Relaxed structures: Cmcm BaPdS2(110) on P-4m2 CdZnTe2(100) [zincblende (110)]

4 cells of BaPdS2(110) on 5 of CdZnTe2(100), with [1-10] along [001]; the film is strained by +1.0% and −1.2% in the plane and +0.2% along its normal. The learned potential PET-MAD placed the film on the substrate, for up to three pairs of terminations. DFT then relaxed up to 6 Å on each side of the interface, with the rest of the substrate held and the rest of the film rigid, and the same atoms of each slab alone.

The interface (32 Ba, 25 Cd, 32 Pd, 64 S, 50 Te and 25 Zn atoms), relaxed in r2SCAN+rVV10:
228
Lattice="0 6.3806 0 -22.1525 0 0 0 0 57.6" pbc="T T F"
Te -17.724 1.645 6.991
Te -13.293 1.645 6.991
Te -8.863 1.645 6.991
Te -4.432 1.645 6.991
Te -0.002 1.645 6.991
Zn -19.941 2.778 7.78
Zn -15.51 2.778 7.78
Zn -11.079 2.778 7.78
Zn -6.649 2.778 7.78
Zn -2.219 2.778 7.78
Cd -17.721 0.088 9.335
Cd -13.29 0.088 9.335
Cd -8.86 0.088 9.335
Cd -4.429 0.088 9.335
Cd 0.002 0.088 9.335
Te -19.938 4.718 9.504
Te -15.507 4.718 9.504
Te -11.077 4.718 9.504
Te -6.646 4.718 9.504
Te -2.216 4.718 9.504
Te -17.722 1.727 11.659
Te -13.291 1.727 11.659
Te -8.861 1.727 11.659
Te -4.431 1.727 11.659
Te 0 1.727 11.659
Zn -19.937 3.19 11.659
Zn -15.507 3.19 11.659
Zn -11.076 3.19 11.659
Zn -6.646 3.19 11.659
Zn -2.215 3.19 11.659
Cd -17.722 0 13.875
Cd -13.291 0 13.875
Cd -8.861 0 13.875
Cd -4.431 0 13.875
Cd 0 0 13.875
Te -19.937 4.653 13.875
Te -15.507 4.653 13.875
Te -11.076 4.653 13.875
Te -6.646 4.653 13.875
Te -2.215 4.653 13.875
Te -17.722 1.727 16.09
Te -13.291 1.727 16.09
Te -8.861 1.727 16.09
Te -4.431 1.727 16.09
Te 0 1.727 16.09
Zn -19.937 3.19 16.09
Zn -15.507 3.19 16.09
Zn -11.076 3.19 16.09
Zn -6.646 3.19 16.09
Zn -2.215 3.19 16.09
Cd -17.722 0 18.305
Cd -13.291 0 18.305
Cd -8.861 0 18.305
Cd -4.431 0 18.305
Cd 0 0 18.305
Te -19.937 4.653 18.305
Te -15.507 4.653 18.305
Te -11.076 4.653 18.305
Te -6.646 4.653 18.305
Te -2.215 4.653 18.305
Te -17.722 1.727 20.521
Te -13.291 1.727 20.521
Te -8.861 1.727 20.521
Te -4.431 1.727 20.521
Te 0 1.727 20.521
Zn -19.937 3.19 20.521
Zn -15.507 3.19 20.521
Zn -11.076 3.19 20.521
Zn -6.646 3.19 20.521
Zn -2.215 3.19 20.521
Te -15.534 4.705 22.623
Te -11.042 4.706 22.621
Te -19.952 4.686 22.719
Te -6.623 4.686 22.717
Cd -13.288 6.353 22.72
Cd -17.749 0.051 22.782
Cd -8.825 0.052 22.782
Cd -4.409 0.057 22.802
Cd -0.013 0.057 22.802
Te -2.211 4.667 22.766
Zn -15.37 3.196 24.737
Zn -11.203 3.197 24.735
Zn -19.873 3.252 24.935
Zn -6.7 3.252 24.933
Te -13.286 1.635 24.959
Te -17.647 1.799 24.988
Te -8.926 1.799 24.989
Zn -2.212 3.278 25.039
Te -22.126 1.784 25.063
Te -4.449 1.784 25.062
Te -15.204 4.689 26.849
Te -11.366 4.689 26.848
Cd -17.483 6.219 26.959
Cd -9.088 6.22 26.962
Cd -22.047 6.236 27.08
Cd -4.526 6.238 27.082
Te -19.747 4.615 27.155
Te -6.825 4.617 27.152
Te -2.211 4.621 27.3
Cd -13.286 0.333 27.525
S -16.465 0.171 29.526
S -10.123 0.165 29.529
S -21.678 0.273 29.697
S -4.906 0.275 29.697
Ba -16.319 3.323 29.706
Ba -10.281 3.316 29.715
Ba -21.736 3.405 29.734
Ba -4.85 3.407 29.738
S -13.293 1.606 29.793
S -18.937 2.131 30.729
S -7.653 2.131 30.727
S -2.216 2.119 30.758
Pd -14.722 0.225 31.091
Pd -11.867 0.223 31.094
Pd -20.248 0.363 31.555
Pd -17.512 0.418 31.556
Pd -9.075 0.417 31.557
Pd -6.338 0.366 31.555
Pd -3.577 0.385 31.591
Pd -0.856 0.383 31.591
S -16.035 5.038 32.298
S -10.555 5.04 32.303
S -21.618 4.985 32.373
S -4.969 4.989 32.374
S -13.296 0.546 32.985
S -18.867 0.458 33.507
S -7.718 0.46 33.507
S -2.216 0.453 33.541
Ba -18.879 3.604 33.533
Ba -7.709 3.605 33.531
Ba -13.299 3.696 33.483
Ba -2.215 3.597 33.559
Ba -21.597 6.345 35.231
Ba -16.059 6.345 35.231
Ba -10.521 6.345 35.231
Ba -4.982 6.345 35.231
S -21.597 3.13 35.317
S -16.059 3.13 35.317
S -10.521 3.13 35.317
S -4.983 3.13 35.317
S -18.828 4.893 36.438
S -13.29 4.893 36.438
S -7.752 4.893 36.438
S -2.213 4.893 36.438
Pd -20.21 3.14 37.233
Pd -14.672 3.14 37.233
Pd -9.133 3.14 37.233
Pd -3.595 3.14 37.233
Pd -17.44 3.151 37.241
Pd -11.902 3.151 37.241
Pd -6.364 3.151 37.241
Pd -0.825 3.151 37.241
S -21.597 1.397 38.036
S -16.059 1.397 38.036
S -10.521 1.397 38.036
S -4.982 1.397 38.036
S -18.828 3.16 39.157
S -13.29 3.16 39.157
S -7.752 3.16 39.157
S -2.214 3.16 39.157
Ba -18.828 6.326 39.243
Ba -13.29 6.326 39.243
Ba -7.751 6.326 39.243
Ba -2.213 6.326 39.243
Ba -21.597 2.675 40.962
Ba -16.059 2.675 40.962
Ba -10.521 2.675 40.962
Ba -4.982 2.675 40.962
S -21.597 5.84 41.048
S -16.059 5.84 41.048
S -10.521 5.84 41.048
S -4.983 5.84 41.048
S -18.828 1.223 42.169
S -13.29 1.223 42.169
S -7.752 1.223 42.169
S -2.213 1.223 42.169
Pd -20.21 5.85 42.965
Pd -17.44 5.861 42.972
Pd -14.672 5.85 42.965
Pd -11.902 5.861 42.972
Pd -9.133 5.85 42.965
Pd -6.364 5.861 42.972
Pd -3.595 5.85 42.965
Pd -0.825 5.861 42.972
S -21.597 4.107 43.767
S -16.059 4.107 43.767
S -10.521 4.107 43.767
S -4.982 4.107 43.767
S -18.828 5.871 44.888
S -13.29 5.871 44.888
S -7.752 5.871 44.888
S -2.214 5.871 44.888
Ba -18.828 2.656 44.974
Ba -13.29 2.656 44.974
Ba -7.751 2.656 44.974
Ba -2.213 2.656 44.974
Ba -21.595 5.418 46.663
Ba -16.057 5.418 46.663
Ba -10.519 5.418 46.663
Ba -4.981 5.418 46.663
S -21.596 2.174 46.766
S -16.058 2.174 46.766
S -10.52 2.174 46.766
S -4.982 2.174 46.766
S -18.825 3.997 47.87
S -13.287 3.997 47.87
S -7.749 3.997 47.87
S -2.211 3.997 47.87
Pd -20.215 2.264 48.727
Pd -17.433 2.269 48.731
Pd -14.677 2.264 48.727
Pd -11.895 2.269 48.731
Pd -9.139 2.264 48.727
Pd -6.357 2.269 48.731
Pd -3.601 2.264 48.727
Pd -0.819 2.269 48.731
S -21.594 0.481 49.56
S -16.056 0.481 49.56
S -10.518 0.481 49.56
S -4.98 0.481 49.56
Ba -18.825 5.68 50.403
Ba -13.287 5.68 50.403
Ba -7.749 5.68 50.403
Ba -2.211 5.68 50.403
S -18.828 2.424 50.617
S -13.29 2.424 50.617
S -7.752 2.424 50.617
S -2.213 2.424 50.617

The strained slab of Cmcm BaPdS2(110) alone (32 Ba, 32 Pd and 64 S atoms), relaxed in r2SCAN+rVV10:
128
Lattice="0 6.3806 0 -22.1525 0 0 0 0 34.56" pbc="T T F"
S -21.593 0.23 6.778
S -16.055 0.23 6.778
S -10.517 0.23 6.778
S -4.979 0.23 6.778
Ba -21.593 3.353 7.001
Ba -16.055 3.354 7
Ba -10.516 3.354 7
Ba -4.978 3.353 7.001
S -18.824 2.158 7.813
S -13.286 2.159 7.811
S -7.747 2.158 7.813
S -2.209 2.157 7.812
Pd -20.202 0.378 8.651
Pd -17.445 0.379 8.651
Pd -14.664 0.379 8.65
Pd -11.907 0.38 8.651
Pd -9.126 0.378 8.65
Pd -6.369 0.378 8.651
Pd -3.588 0.378 8.651
Pd -0.831 0.378 8.651
S -21.593 5.039 9.52
S -16.054 5.04 9.52
S -10.518 5.04 9.52
S -4.979 5.039 9.52
S -18.824 0.458 10.601
S -13.286 0.462 10.601
S -7.748 0.458 10.601
S -2.21 0.458 10.601
Ba -18.825 3.603 10.709
Ba -13.287 3.607 10.705
Ba -7.749 3.603 10.709
Ba -2.211 3.603 10.709
Ba -21.594 6.361 12.409
Ba -16.055 6.361 12.409
Ba -10.517 6.361 12.409
Ba -4.979 6.361 12.409
S -21.594 3.147 12.495
S -16.056 3.147 12.495
S -10.518 3.147 12.495
S -4.979 3.147 12.495
S -18.825 4.909 13.617
S -13.286 4.909 13.617
S -7.748 4.909 13.617
S -2.21 4.909 13.617
Pd -20.206 3.156 14.412
Pd -17.436 3.167 14.419
Pd -14.668 3.156 14.412
Pd -11.898 3.167 14.419
Pd -9.13 3.156 14.412
Pd -6.36 3.167 14.419
Pd -3.592 3.156 14.412
Pd -0.822 3.167 14.419
S -21.594 1.413 15.214
S -16.055 1.413 15.214
S -10.517 1.413 15.214
S -4.979 1.413 15.214
S -18.825 3.177 16.335
S -13.287 3.177 16.335
S -7.748 3.177 16.335
S -2.21 3.177 16.335
Ba -18.824 6.343 16.422
Ba -13.286 6.343 16.422
Ba -7.748 6.343 16.422
Ba -2.21 6.343 16.422
Ba -21.594 2.691 18.14
Ba -16.055 2.691 18.14
Ba -10.517 2.691 18.14
Ba -4.979 2.691 18.14
S -21.594 5.857 18.226
S -16.056 5.857 18.226
S -10.518 5.857 18.226
S -4.979 5.857 18.226
S -18.825 1.239 19.348
S -13.286 1.239 19.348
S -7.748 1.239 19.348
S -2.21 1.239 19.348
Pd -20.206 5.867 20.143
Pd -14.668 5.867 20.143
Pd -9.13 5.867 20.143
Pd -3.592 5.867 20.143
Pd -17.436 5.878 20.15
Pd -11.898 5.878 20.15
Pd -6.36 5.878 20.15
Pd -0.822 5.878 20.15
S -21.594 4.124 20.945
S -16.055 4.124 20.945
S -10.517 4.124 20.945
S -4.979 4.124 20.945
S -18.825 5.888 22.066
S -13.287 5.888 22.066
S -7.748 5.888 22.066
S -2.21 5.888 22.066
Ba -18.824 2.673 22.152
Ba -13.286 2.673 22.152
Ba -7.748 2.673 22.152
Ba -2.21 2.673 22.152
Ba -21.592 5.435 23.841
Ba -16.054 5.435 23.841
Ba -10.515 5.435 23.841
Ba -4.977 5.435 23.841
S -21.593 2.191 23.944
S -16.055 2.191 23.944
S -10.517 2.191 23.944
S -4.978 2.191 23.944
S -18.822 4.013 25.049
S -13.284 4.013 25.049
S -7.746 4.013 25.049
S -2.208 4.013 25.049
Pd -20.212 2.281 25.905
Pd -17.43 2.286 25.909
Pd -14.674 2.281 25.905
Pd -11.892 2.286 25.909
Pd -9.136 2.281 25.905
Pd -6.354 2.286 25.909
Pd -3.598 2.281 25.905
Pd -0.816 2.286 25.909
S -21.591 0.498 26.739
S -16.053 0.498 26.739
S -10.515 0.498 26.739
S -4.976 0.498 26.739
Ba -18.822 5.697 27.581
Ba -13.284 5.697 27.581
Ba -7.746 5.697 27.581
Ba -2.207 5.697 27.581
S -18.824 2.441 27.795
S -13.286 2.441 27.795
S -7.748 2.441 27.795
S -2.21 2.441 27.795

The interface (32 Ba, 25 Cd, 32 Pd, 64 S, 50 Te and 25 Zn atoms), relaxed in r2SCAN+rVV10:
228
Lattice="0 6.3806 0 -22.1525 0 0 0 0 57.6" pbc="T T F"
Te -19.942 4.465 6.993
Te -15.511 4.465 6.993
Te -11.08 4.465 6.993
Te -6.65 4.465 6.993
Te -2.219 4.465 6.993
Cd -17.726 5.92 7.712
Cd -13.295 5.92 7.712
Cd -8.865 5.92 7.712
Cd -4.434 5.92 7.712
Cd -0.004 5.92 7.712
Zn -19.94 3.23 9.299
Zn -15.509 3.23 9.299
Zn -11.079 3.23 9.299
Zn -6.648 3.23 9.299
Zn -2.218 3.23 9.299
Te -17.725 1.747 9.358
Te -13.294 1.747 9.358
Te -8.864 1.747 9.358
Te -4.434 1.747 9.358
Te -0.003 1.747 9.358
Cd -17.722 0 11.562
Cd -13.291 0 11.562
Cd -8.861 0 11.562
Cd -4.431 0 11.562
Cd 0 0 11.562
Te -19.937 4.653 11.562
Te -15.507 4.653 11.562
Te -11.076 4.653 11.562
Te -6.646 4.653 11.562
Te -2.215 4.653 11.562
Te -17.722 1.727 13.777
Te -13.291 1.727 13.777
Te -8.861 1.727 13.777
Te -4.431 1.727 13.777
Te 0 1.727 13.777
Zn -19.937 3.19 13.777
Zn -15.507 3.19 13.777
Zn -11.076 3.19 13.777
Zn -6.646 3.19 13.777
Zn -2.215 3.19 13.777
Cd -17.722 0 15.993
Cd -13.291 0 15.993
Cd -8.861 0 15.993
Cd -4.431 0 15.993
Cd 0 0 15.993
Te -19.937 4.653 15.993
Te -15.507 4.653 15.993
Te -11.076 4.653 15.993
Te -6.646 4.653 15.993
Te -2.215 4.653 15.993
Te -17.722 1.727 18.208
Te -13.291 1.727 18.208
Te -8.861 1.727 18.208
Te -4.431 1.727 18.208
Te 0 1.727 18.208
Zn -19.937 3.19 18.208
Zn -15.507 3.19 18.208
Zn -11.076 3.19 18.208
Zn -6.646 3.19 18.208
Zn -2.215 3.19 18.208
Cd -17.722 0 20.423
Cd -13.291 0 20.423
Cd -8.861 0 20.423
Cd -4.431 0 20.423
Cd 0 0 20.423
Te -19.937 4.653 20.423
Te -15.507 4.653 20.423
Te -11.076 4.653 20.423
Te -6.646 4.653 20.423
Te -2.215 4.653 20.423
Te -4.443 1.773 22.54
Zn -6.712 3.131 22.542
Zn -2.174 3.127 22.538
Te -22.087 1.747 22.592
Te -8.946 1.742 22.601
Te -17.697 1.686 22.718
Te -13.333 1.686 22.721
Zn -19.858 3.219 22.689
Zn -15.515 3.232 22.739
Zn -11.172 3.221 22.693
Te -6.733 4.751 24.611
Te -2.159 4.752 24.601
Cd -4.446 6.308 24.62
Cd -9.043 0.001 24.784
Cd -21.993 6.368 24.755
Te -19.889 4.595 24.997
Te -11.152 4.604 25.001
Te -15.523 4.672 25.049
Cd -17.739 0.082 25.078
Cd -13.309 0.084 25.084
Zn -6.61 2.876 26.312
Zn -2.287 2.873 26.295
Te -4.446 1.63 26.811
Te -8.679 1.596 27.023
Te -0.224 1.58 26.99
Zn -20.183 3.07 27.226
Zn -15.54 3.078 27.224
Zn -10.894 3.071 27.225
Te -17.884 1.696 27.359
Te -13.193 1.696 27.369
S -20.895 3.594 29.505
S -10.232 3.598 29.515
S -15.562 3.641 29.578
Ba -15.56 0.376 29.711
S -4.505 3.618 29.702
Ba -20.956 0.322 29.781
Ba -10.185 0.326 29.774
Ba -4.503 0.316 29.914
S -7.31 5.459 30.61
S -1.683 5.458 30.599
S -18.277 5.487 30.686
S -12.857 5.486 30.691
Pd -8.698 3.705 31.397
Pd -0.289 3.709 31.388
Pd -19.66 3.743 31.48
Pd -16.943 3.72 31.483
Pd -14.193 3.72 31.488
Pd -11.477 3.741 31.486
Pd -5.908 3.761 31.534
Pd -3.083 3.759 31.524
S -21.074 2.008 32.315
S -15.57 1.962 32.325
S -10.068 2 32.315
S -4.492 2.055 32.419
S -18.301 3.791 33.424
S -12.836 3.79 33.43
S -7.419 3.795 33.374
S -1.571 3.796 33.361
Ba -18.319 0.561 33.53
Ba -12.826 0.561 33.532
Ba -7.312 0.565 33.491
Ba -1.687 0.566 33.486
Ba -21.115 3.305 35.231
Ba -15.577 3.305 35.231
Ba -10.039 3.305 35.231
Ba -4.501 3.305 35.231
S -21.116 0.09 35.317
S -15.577 0.09 35.317
S -10.039 0.09 35.317
S -4.501 0.09 35.317
S -18.346 1.853 36.439
S -12.808 1.853 36.439
S -7.27 1.853 36.439
S -1.732 1.853 36.439
Pd -19.728 0.1 37.234
Pd -16.958 0.111 37.241
Pd -14.19 0.1 37.234
Pd -11.42 0.111 37.241
Pd -8.652 0.1 37.234
Pd -5.882 0.111 37.241
Pd -3.114 0.1 37.234
Pd -0.344 0.111 37.241
S -21.115 4.738 38.036
S -15.577 4.738 38.036
S -10.039 4.738 38.036
S -4.501 4.738 38.036
S -18.346 0.121 39.158
S -12.808 0.121 39.158
S -7.27 0.121 39.158
S -1.732 0.121 39.158
Ba -18.346 3.287 39.244
Ba -12.808 3.287 39.244
Ba -7.27 3.287 39.244
Ba -1.732 3.287 39.244
S -21.116 2.801 41.048
S -15.577 2.801 41.048
S -10.039 2.801 41.048
S -4.501 2.801 41.048
Ba -21.115 6.016 40.962
Ba -15.577 6.016 40.962
Ba -10.039 6.016 40.962
Ba -4.501 6.016 40.962
S -18.346 4.564 42.17
S -12.808 4.564 42.17
S -7.27 4.564 42.17
S -1.732 4.564 42.17
Pd -19.728 2.811 42.965
Pd -16.958 2.821 42.972
Pd -14.19 2.811 42.965
Pd -11.42 2.821 42.972
Pd -8.652 2.811 42.965
Pd -5.882 2.821 42.972
Pd -3.114 2.811 42.965
Pd -0.344 2.821 42.972
S -21.115 1.068 43.767
S -15.577 1.068 43.767
S -10.039 1.068 43.767
S -4.501 1.068 43.767
S -18.346 2.831 44.889
S -12.808 2.831 44.889
S -7.27 2.831 44.889
S -1.732 2.831 44.889
Ba -18.346 5.997 44.975
Ba -12.808 5.997 44.975
Ba -7.27 5.997 44.975
Ba -1.732 5.997 44.975
Ba -21.113 2.378 46.664
Ba -15.575 2.378 46.664
Ba -10.037 2.378 46.664
Ba -4.499 2.378 46.664
S -21.114 5.515 46.766
S -15.576 5.515 46.766
S -10.038 5.515 46.766
S -4.5 5.515 46.766
S -18.344 0.957 47.871
S -12.806 0.957 47.871
S -7.267 0.957 47.871
S -1.729 0.957 47.871
Pd -19.734 5.605 48.727
Pd -16.952 5.61 48.731
Pd -14.196 5.605 48.727
Pd -11.414 5.61 48.731
Pd -8.658 5.605 48.727
Pd -5.875 5.61 48.731
Pd -3.119 5.605 48.727
Pd -0.337 5.61 48.731
S -21.112 3.822 49.561
S -15.574 3.822 49.561
S -10.036 3.822 49.561
S -4.498 3.822 49.561
Ba -18.343 2.64 50.404
Ba -12.805 2.64 50.404
Ba -7.267 2.64 50.404
Ba -1.729 2.64 50.404
S -18.346 5.765 50.618
S -12.808 5.765 50.618
S -7.27 5.765 50.618
S -1.732 5.765 50.618
